Relaxed structures from a DFT study of F at the asymmetric 52.2° grain boundary (3 -4 0)/(2 -11 10) (Σ75) in CsCl-type NiAl

They can include metastable forms and reference structures, such as a clean host or a free molecule. Learned potentials proposed many of the starting structures, and made any amorphous part.

A form of the boundary (Al159F8Ni159), relaxed in r2SCAN:
326
Lattice="8.5913 0 0.006 -2.8638 14.3188 -0.0045 1.6166 -5.9453 31.7642" pbc="T T T"
Al 0 0 0
Al 0.002 14.314 -0.002
Ni -1.423 12.31 0.406
Ni 1.441 12.327 0.384
Ni 4.315 12.315 0.387
Al 0.02 10.313 0.614
Al 2.874 10.319 0.606
Al 5.743 10.308 0.614
Ni -1.412 8.297 0.83
Ni 1.441 8.302 0.833
Ni 4.289 8.299 0.849
Al 0.012 6.3 1.145
Al 2.842 6.291 1.163
Al 5.721 6.299 1.155
Ni 1.424 4.274 1.396
Ni 4.269 4.267 1.418
Ni 7.141 4.288 1.388
Al -0.025 2.278 1.623
Al 2.843 2.275 1.648
Al 5.713 2.267 1.62
Ni 1.383 0.293 2.012
Ni 4.303 0.273 1.989
Ni 7.184 0.267 2.049
Al 0.007 12.603 2.391
Al 2.877 12.61 2.371
Al 5.759 12.603 2.399
Ni -1.407 10.592 2.632
Ni 1.453 10.608 2.626
Ni 4.325 10.607 2.63
Al 2.899 8.58 2.819
Al 5.721 8.582 2.815
Al 0.025 8.587 2.859
Ni 4.26 6.562 3.159
Ni 7.211 6.59 3.152
Ni 1.39 6.575 3.251
Al -0.046 4.58 3.364
Al 2.827 4.58 3.431
Al 5.726 4.579 3.372
Ni 1.346 2.569 3.63
Ni 4.304 2.567 3.63
Ni 7.117 2.586 3.582
Al 2.798 0.59 3.91
Al 5.766 0.564 4
Al -0.048 0.54 4.113
Ni 4.328 12.846 4.421
Ni 1.453 12.918 4.427
Ni -1.363 12.92 4.505
Al 2.883 10.917 4.613
Ni -1.506 8.84 4.735
Ni 1.588 8.832 4.735
Al 0.056 10.841 4.672
Al 5.821 10.896 4.655
Ni 4.326 8.9 4.886
Al 5.73 6.883 5.024
Al 2.876 6.823 5.18
Ni 1.221 4.781 5.362
Ni 4.433 4.86 5.364
Ni 7.104 4.873 5.411
Al -0.043 6.904 5.422
Al -0.182 2.783 5.588
Al 2.822 3.015 5.596
Ni 4.164 0.886 5.72
Al 5.672 2.796 5.675
Ni 1.494 0.887 5.961
Al 5.866 -0.941 6.48
Ni 0.098 9.102 6.536
Ni 4.347 11.067 6.545
Al 8.672 -1.2 6.551
Al 3.023 -1.015 6.615
Ni 1.526 11.282 6.644
Ni -1.216 11.284 6.699
Al 2.718 9.269 6.787
Al 6.035 9.132 6.917
F 2.957 6.601 7
Ni 7.795 0.91 7.149
Ni 1.021 2.916 7.5
Al 6.01 5.521 7.504
F 5.719 7.387 7.547
Ni 5.494 1.339 7.631
Ni 7.031 3.262 7.577
Al 2.307 4.966 7.61
Ni -0.115 5.248 7.613
Al 3.049 1.624 7.683
Ni 4.421 3.723 7.734
Al 0.399 7.451 8.148
F 2.912 8.537 8.378
Al -0.18 10.081 8.579
Ni 5.859 10.78 8.692
Al 3.489 11.379 8.718
Al 1.665 -1.653 8.908
Ni 1.167 12.122 8.92
Ni 7.896 -0.941 8.996
Al 0.826 1.029 9.1
Al 5.568 -0.326 9.236
F 4.198 6.841 9.409
Ni 3.217 0.228 9.455
Ni 7.072 1.674 9.485
Ni 2.417 3.091 9.589
Al -0.026 3.674 9.561
Al 4.717 2.305 9.655
Ni 6.178 4.264 9.707
Al 3.875 5.084 9.818
Ni 1.346 5.729 9.878
Al -1.083 6.26 10.004
Al 2.769 7.778 10.074
Ni 0.235 8.344 10.363
Al 6.445 9.086 10.369
Al 1.714 10.406 10.627
Ni 4.141 9.891 10.674
Ni -0.671 11.057 10.744
Al 5.579 11.802 10.856
Ni 6.067 -1.933 10.973
Ni 1.296 -0.524 11.092
Al 3.665 -1.317 11.153
Al 7.51 0.084 11.247
Ni 5.11 0.687 11.423
Al 2.737 1.461 11.446
Ni 0.366 2.073 11.419
Al 6.575 2.726 11.622
Ni 4.167 3.49 11.696
Al 1.788 4.096 11.734
Ni -0.575 4.711 11.791
Al 5.641 5.425 11.911
Ni 3.185 6.061 12.077
Al 0.836 6.728 12.103
Ni 7.043 7.436 12.17
Al 4.661 8.092 12.28
Ni 2.3 8.724 12.298
Al -0.131 9.431 12.535
Ni 6.078 10.122 12.644
Al 3.674 10.782 12.802
Al 1.759 -2.19 12.943
Ni 1.294 11.416 12.882
Ni 7.972 -1.524 13.057
Al 5.581 -0.891 13.191
Ni 3.185 -0.167 13.264
Al 0.8 0.487 13.315
Ni 6.987 1.116 13.453
Al 4.626 1.824 13.536
Ni 2.234 2.489 13.609
Al -0.138 3.127 13.67
Ni 6.078 3.809 13.767
Al 3.694 4.473 13.883
Ni 1.315 5.125 13.943
Al 7.519 5.793 14.023
Ni 5.144 6.478 14.087
Al 2.746 7.141 14.215
Ni 0.359 7.779 14.299
Al 6.571 8.464 14.42
Ni 4.193 9.123 14.534
Al 1.792 9.779 14.608
Ni -0.607 10.48 14.726
Al 5.597 11.152 14.847
Ni 6.055 -2.5 14.976
Al 3.666 -1.812 15.042
Ni 1.274 -1.136 15.124
Al 7.484 -0.481 15.258
Ni 5.092 0.2 15.361
Al 2.702 0.871 15.443
Ni 0.321 1.529 15.515
Al 6.536 2.196 15.624
Ni 4.15 2.858 15.717
Al 1.763 3.514 15.807
Ni -0.612 4.184 15.881
Al 5.604 4.854 15.955
Ni 3.217 5.511 16.045
Al 0.831 6.172 16.138
Ni 7.045 6.839 16.247
Al 4.665 7.497 16.319
Ni 2.274 8.168 16.401
Al -0.117 8.849 16.504
Ni 6.093 9.504 16.638
Al 3.701 10.18 16.72
Ni 1.311 10.868 16.786
Al 1.77 -2.784 16.915
Ni 7.974 -2.112 17.036
Al 5.575 -1.411 17.154
Ni 3.174 -0.755 17.228
Al 0.795 -0.096 17.342
Ni 7.007 0.589 17.463
Al 4.62 1.227 17.547
Ni 2.223 1.89 17.675
Al -0.153 2.575 17.739
Ni 6.051 3.243 17.819
Al 3.672 3.896 17.879
Ni 1.288 4.559 17.995
Al 7.505 5.241 18.092
Ni 5.133 5.879 18.153
Al 2.741 6.544 18.226
Ni 0.38 7.252 18.309
Al 6.566 7.881 18.447
Ni 4.181 8.535 18.498
Al 1.785 9.259 18.571
Ni -0.605 9.892 18.705
Al 5.607 10.558 18.819
Ni 6.072 -3.048 18.88
Al 3.692 -2.414 18.96
Ni 1.289 -1.754 19.118
Al 7.497 -1.063 19.228
Ni 5.067 -0.356 19.464
Al 2.705 0.276 19.482
Ni 0.323 0.932 19.592
Al 6.53 1.64 19.66
Ni 4.181 2.307 19.685
Al 1.725 2.943 19.851
Ni 7.941 3.657 19.971
Al 5.579 4.272 20.028
Ni 3.2 4.878 20.066
Al 0.791 5.642 20.14
Ni 7 6.295 20.343
Al 4.629 6.907 20.316
Ni 2.256 7.681 20.339
Al -0.143 8.284 20.515
Al 3.701 9.685 20.609
Ni 6.07 8.892 20.67
Ni 1.299 10.301 20.789
Al 1.788 -3.434 20.906
Ni 8.037 -2.689 21.018
Al 5.652 -2.038 21.135
Ni 3.226 -1.523 21.089
Al 0.921 -0.718 21.393
Ni 7.131 0.024 21.399
Al 4.598 0.59 21.688
Al 8.45 2.108 21.758
Ni 6.02 2.639 21.884
Al 3.492 3.284 21.944
Ni 1.189 4.104 22.055
Al 2.649 6.063 22.107
Al 7.393 4.694 22.201
Ni 4.949 5.277 22.173
Ni 0.294 6.694 22.277
Ni 4.15 8.14 22.307
F 3.168 1.528 22.353
Al 1.798 8.694 22.526
Al 6.541 7.339 22.662
Ni 6.199 -3.754 22.842
Ni -0.529 9.309 22.766
Al 5.701 10.021 22.854
Al 3.878 -3.011 23.044
Ni 1.507 -2.412 23.07
Al 7.547 -1.713 23.183
F 4.455 -0.169 23.384
Al 6.968 0.917 23.614
Ni 2.945 4.645 24.028
Ni 7.482 3.12 24.149
Al 4.317 6.745 24.08
Ni 1.873 7.029 24.131
F 1.647 0.981 24.215
Al 5.059 3.403 24.152
Ni 0.335 5.106 24.185
Al 1.356 2.847 24.258
Ni 6.345 5.452 24.262
Ni -0.428 7.458 24.613
Al 1.331 -0.764 24.845
F 4.409 1.767 24.762
Al 4.649 -0.901 24.975
Ni 5.841 -2.914 25.118
Ni 8.583 -2.916 25.063
Al 4.343 9.383 25.148
Ni 3.019 -2.699 25.217
Ni 7.268 -0.734 25.226
Al -1.306 9.568 25.211
Al 1.5 9.309 25.282
Ni 5.873 7.481 25.801
Ni 3.202 7.482 26.042
Al 1.694 5.572 26.087
Al 4.544 5.353 26.166
Al 7.549 5.585 26.174
Al 7.41 1.464 26.34
Ni 0.262 3.495 26.351
Ni 2.933 3.508 26.398
Ni 6.145 3.587 26.4
Al 4.49 1.545 26.582
Al 1.637 1.485 26.738
Ni 3.04 -0.531 26.876
Ni 5.778 -0.464 27.028
Ni 8.872 -0.472 27.027
Al 1.545 -2.528 27.107
Al 4.483 -2.549 27.15
Al 7.31 -2.473 27.09
Ni 5.913 -4.55 27.335
Ni 8.729 -4.552 27.257
Ni 3.038 -4.478 27.341
Al -1.177 7.828 27.643
Al 1.6 7.804 27.762
Al 4.568 7.778 27.852
Ni 3.063 5.801 28.133
Ni 6.021 5.799 28.132
Ni 0.249 5.782 28.18
Al 4.539 3.788 28.331
Al 1.64 3.789 28.39
Al 7.412 3.788 28.398
Ni 5.976 1.793 28.511
Ni 0.156 1.778 28.61
Ni 3.107 1.806 28.603
Al 1.645 -0.214 28.947
Al 4.467 -0.212 28.943
Al 7.341 -0.219 28.903
Ni 3.042 -2.239 29.132
Ni 5.913 -2.24 29.136
Ni 8.773 -2.224 29.131
Al 1.607 -4.235 29.363
Al 4.489 -4.242 29.391
Al 7.359 -4.235 29.371
Ni 0.183 8.101 29.713
Ni 3.063 8.095 29.773
Ni 5.984 8.075 29.75
Al 1.653 6.101 30.142
Al 4.523 6.093 30.114
Al 7.391 6.09 30.139
Ni 3.097 4.101 30.344
Ni 0.225 4.08 30.374
Ni 5.942 4.094 30.366
Al 1.646 2.069 30.607
Al 4.525 2.078 30.599
Al 7.355 2.068 30.617
Ni 3.077 0.069 30.913
Ni 5.925 0.066 30.929
Ni 8.779 0.071 30.932
Al 1.623 -1.94 31.148
Al 7.346 -1.945 31.148
Al 4.493 -1.951 31.157
Ni 5.925 -3.959 31.378
Ni 3.051 -3.947 31.375
Ni 8.79 -3.942 31.356
Al 4.501 8.373 31.759

A form of the boundary (Al159F8Ni159), relaxed in r2SCAN:
326
Lattice="8.5913 0 0.006 -2.8638 14.3188 -0.0047 1.6414 -5.9412 31.78" pbc="T T T"
Al 0 0 0
Al 0.001 14.314 -0.002
Ni -1.423 12.313 0.406
Ni 1.439 12.328 0.386
Ni 4.32 12.316 0.389
Al 0.018 10.314 0.601
Al 2.875 10.322 0.596
Al 5.75 10.309 0.602
Ni -1.412 8.296 0.815
Ni 1.443 8.305 0.826
Ni 4.291 8.306 0.84
Al 0.01 6.299 1.148
Al 2.843 6.293 1.165
Al 5.718 6.3 1.164
Ni 1.417 4.277 1.403
Ni 4.272 4.271 1.428
Ni 7.14 4.292 1.413
Al -0.03 2.28 1.628
Al 2.842 2.275 1.649
Al 5.713 2.268 1.626
Ni 1.38 0.298 2.01
Ni 4.304 0.275 1.988
Ni 7.183 0.267 2.052
Al 0.006 12.607 2.393
Al 2.88 12.609 2.372
Al 5.762 12.607 2.405
Ni -1.406 10.594 2.624
Ni 1.45 10.616 2.613
Ni 4.335 10.614 2.611
Al 0.018 8.588 2.833
Al 2.902 8.589 2.813
Al 5.736 8.58 2.801
Ni 1.385 6.586 3.233
Ni 4.253 6.575 3.168
Ni 7.214 6.582 3.158
Al -0.038 4.585 3.397
Al 2.829 4.573 3.422
Al 5.706 4.581 3.402
Ni 1.34 2.571 3.63
Ni 4.3 2.557 3.635
Ni 7.114 2.587 3.592
Al 2.794 0.579 3.914
Al 5.768 0.559 4.009
Al 8.54 0.535 4.134
Ni 4.326 12.831 4.434
Ni 1.466 12.902 4.427
Ni -1.362 12.911 4.522
Al 2.889 10.881 4.613
Ni -1.48 8.835 4.732
Ni 1.55 8.857 4.696
Al 0.06 10.843 4.67
Al 5.833 10.893 4.654
Ni 4.37 8.913 4.816
Al 5.729 6.874 5.02
Al 2.852 6.801 5.157
Ni 1.308 4.819 5.389
Ni 4.351 4.881 5.42
Ni 7.084 4.868 5.422
Al -0.042 6.892 5.421
Al -0.177 2.801 5.593
Al 2.803 2.962 5.581
Ni 4.162 0.861 5.727
Al 5.654 2.804 5.678
Ni 1.489 0.846 5.978
Al 5.862 -0.976 6.487
Ni 4.332 10.964 6.536
Al 3.045 -1.057 6.614
Ni 0.126 9.074 6.552
Al 5.796 13.054 6.577
Ni 1.562 11.203 6.65
Ni -1.186 11.258 6.703
Al 2.725 9.09 6.837
F 3.042 7.226 6.915
Al 6.065 9.13 6.918
Ni 7.788 0.868 7.145
Ni 0.969 2.814 7.534
Al 6.013 5.529 7.514
Ni 5.49 1.339 7.628
Ni 7.02 3.254 7.579
Al 2.272 4.815 7.648
Ni -0.108 5.226 7.589
F 5.746 7.397 7.553
Al 3.051 1.617 7.69
Ni 4.428 3.742 7.748
Al 0.408 7.418 8.156
F 2.922 8.778 8.61
Al -0.156 10.071 8.588
Ni 5.878 10.791 8.692
Al 3.512 11.389 8.7
Al 1.69 -1.657 8.917
Ni 1.196 12.123 8.909
Ni 7.921 -0.941 9.027
Al 0.838 1.003 9.137
Al 5.593 -0.321 9.237
F 4.168 6.869 9.372
Ni 3.24 0.224 9.464
Ni 7.086 1.675 9.484
Ni 2.416 3.059 9.604
Al -0.024 3.676 9.565
Al 4.73 2.308 9.656
Ni 6.179 4.275 9.716
Al 3.872 5.102 9.8
Ni 1.347 5.734 9.861
Al -1.085 6.265 10.02
Al 2.749 7.742 10.125
Ni 0.23 8.344 10.376
Al 6.457 9.09 10.377
Ni 4.17 9.91 10.699
Al 1.719 10.421 10.656
Ni -0.655 11.051 10.751
Al 5.6 11.802 10.867
Ni 6.085 -1.941 10.967
Ni 1.315 -0.532 11.11
Al 3.682 -1.321 11.156
Al 7.523 0.085 11.258
Ni 5.124 0.685 11.427
Ni 0.377 2.077 11.431
Al 2.752 1.455 11.457
Al 6.583 2.728 11.624
Ni 4.171 3.494 11.695
Al 1.796 4.1 11.734
Ni -0.569 4.712 11.796
Al 5.643 5.429 11.912
Ni 3.196 6.062 12.079
Al 0.843 6.727 12.109
Ni 7.05 7.437 12.188
Al 4.67 8.094 12.288
Ni 2.31 8.731 12.304
Al -0.118 9.431 12.548
Ni 6.097 10.12 12.662
Al 3.688 10.787 12.815
Ni 1.306 11.424 12.901
Al 1.775 -2.192 12.954
Ni 7.99 -1.524 13.067
Al 5.598 -0.89 13.194
Ni 3.2 -0.169 13.269
Al 0.814 0.49 13.325
Ni 7 1.121 13.457
Al 4.638 1.827 13.54
Ni 2.246 2.494 13.613
Al -0.127 3.131 13.677
Ni 6.087 3.811 13.772
Al 3.706 4.474 13.888
Ni 1.328 5.128 13.945
Al 7.531 5.793 14.03
Ni 5.158 6.477 14.097
Al 2.76 7.142 14.222
Ni 0.375 7.778 14.306
Al 6.585 8.463 14.432
Ni 4.208 9.123 14.543
Al 1.807 9.778 14.617
Ni -0.591 10.48 14.74
Al 5.61 11.153 14.856
Ni 6.069 -2.494 14.986
Al 3.678 -1.808 15.053
Ni 1.286 -1.133 15.133
Al 7.496 -0.475 15.264
Ni 5.105 0.204 15.366
Al 2.714 0.874 15.449
Ni 0.333 1.535 15.523
Al 6.547 2.2 15.631
Ni 4.161 2.859 15.724
Al 1.775 3.518 15.814
Ni -0.6 4.186 15.889
Al 5.616 4.853 15.964
Ni 3.23 5.513 16.054
Al 0.844 6.172 16.147
Ni 7.058 6.837 16.255
Al 4.677 7.497 16.329
Ni 2.287 8.167 16.412
Al -0.104 8.846 16.514
Ni 6.105 9.504 16.645
Al 3.713 10.179 16.724
Ni 1.322 10.866 16.791
Al 1.781 -2.782 16.922
Ni 7.982 -2.109 17.038
Al 5.585 -1.407 17.161
Ni 3.183 -0.752 17.235
Al 0.806 -0.091 17.346
Ni 7.016 0.594 17.471
Al 4.632 1.23 17.555
Ni 2.233 1.894 17.681
Al -0.14 2.579 17.747
Ni 6.063 3.244 17.833
Al 3.685 3.897 17.889
Ni 1.304 4.561 18.006
Al 7.519 5.241 18.101
Ni 5.145 5.878 18.164
Al 2.753 6.544 18.238
Ni 0.391 7.25 18.321
Al 6.577 7.882 18.453
Ni 4.192 8.54 18.508
Al 1.793 9.261 18.583
Ni -0.598 9.896 18.711
Al 5.616 10.564 18.824
Ni 6.085 -3.052 18.877
Al 3.703 -2.416 18.963
Ni 1.294 -1.749 19.115
Al 7.509 -1.06 19.23
Ni 5.081 -0.36 19.473
Al 2.721 0.278 19.489
Ni 0.341 0.935 19.59
Al 6.549 1.645 19.669
Ni 4.196 2.31 19.699
Al 1.748 2.943 19.865
Ni 7.96 3.66 19.982
Al 5.596 4.271 20.044
Ni 3.22 4.878 20.082
Al 0.808 5.643 20.154
Ni 7.014 6.295 20.346
Al 4.639 6.916 20.32
Ni 2.267 7.687 20.351
Al -0.132 8.286 20.52
Al 3.709 9.692 20.621
Ni 6.076 8.903 20.668
Ni 1.307 10.312 20.811
Al 1.791 -3.43 20.91
Ni 8.046 -2.679 21.027
Al 5.672 -2.05 21.122
Ni 3.221 -1.538 21.079
Al 0.934 -0.718 21.401
Ni 7.161 0.028 21.401
Al 4.642 0.63 21.652
Al 8.476 2.107 21.758
Ni 6.044 2.638 21.917
Al 3.519 3.269 21.978
Ni 1.212 4.097 22.062
Al 2.662 6.064 22.122
Al 7.415 4.696 22.213
Ni 4.975 5.313 22.174
Ni 0.305 6.697 22.294
Ni 4.151 8.148 22.314
F 3.223 1.502 22.405
Al 1.798 8.692 22.54
Al 6.553 7.368 22.64
Ni -0.529 9.313 22.751
Ni 6.195 -3.751 22.869
Al 5.701 10.028 22.861
Al 3.879 -3.017 23.077
Ni 1.513 -2.419 23.085
Al 7.547 -1.699 23.19
F 4.469 -0.406 23.168
Al 6.984 0.954 23.622
Ni 2.963 4.63 24.03
Al 5.119 3.557 24.129
Al 4.34 6.754 24.087
Ni 1.901 7.033 24.149
F 1.645 0.975 24.224
Ni 7.499 3.146 24.189
Ni 0.371 5.118 24.199
Ni 6.422 5.557 24.244
Al 1.379 2.842 24.263
Ni -0.397 7.504 24.633
Al 1.326 -0.758 24.86
Al 4.666 -0.718 24.941
F 4.349 1.146 24.863
Ni 8.577 -2.887 25.074
Ni 5.829 -2.831 25.127
Al 1.595 -4.683 25.201
Ni 3.059 -2.592 25.241
Ni 7.265 -0.702 25.226
Al 4.346 9.428 25.164
Al 1.529 9.347 25.291
Ni 5.902 7.526 25.799
Al 1.737 5.568 26.099
Ni 3.229 7.51 26.05
Al 4.588 5.41 26.196
Al 7.568 5.571 26.185
Al 7.433 1.48 26.356
Ni 0.307 3.504 26.356
Ni 3.04 3.491 26.358
Ni 6.083 3.552 26.388
Al 4.539 1.571 26.621
Al 1.662 1.497 26.758
Ni 3.021 -0.542 26.961
Ni 8.871 -0.463 27.046
Al 1.558 -2.521 27.123
Al 7.331 -2.471 27.108
Ni 5.841 -0.485 27.081
Al 4.502 -2.51 27.164
Ni 3.066 -4.46 27.344
Ni 8.753 -4.54 27.255
Ni 5.925 -4.53 27.351
Al -1.149 7.837 27.644
Al 1.624 7.813 27.769
Al 4.597 7.792 27.864
Ni 3.091 5.814 28.143
Ni 6.051 5.801 28.147
Ni 0.277 5.785 28.186
Al 1.685 3.791 28.376
Al 4.562 3.799 28.356
Al 7.429 3.786 28.38
Ni 6.006 1.785 28.545
Ni 0.177 1.79 28.62
Ni 3.138 1.796 28.61
Al 7.373 -0.217 28.945
Al 1.655 -0.209 28.977
Al 4.489 -0.217 28.965
Ni 3.056 -2.242 29.167
Ni 5.941 -2.245 29.165
Ni 8.797 -2.223 29.153
Al 1.629 -4.236 29.373
Al 4.511 -4.237 29.405
Al 7.385 -4.235 29.385
Ni 0.208 8.104 29.725
Ni 3.087 8.097 29.79
Ni 6.012 8.074 29.767
Al 4.549 6.097 30.129
Al 7.421 6.091 30.149
Al 1.678 6.104 30.152
Ni 3.119 4.101 30.349
Ni 0.252 4.079 30.365
Ni 5.974 4.094 30.375
Al 1.673 2.072 30.614
Al 4.549 2.078 30.613
Al 7.381 2.072 30.629
Ni 3.1 0.066 30.938
Ni 5.948 0.067 30.952
Ni 8.803 0.076 30.963
Al 4.516 -1.95 31.182
Al 1.641 -1.937 31.176
Al 7.373 -1.943 31.177
Ni 5.952 -3.956 31.392
Ni 3.071 -3.945 31.389
Ni 8.814 -3.941 31.372
Al 4.526 8.376 31.775
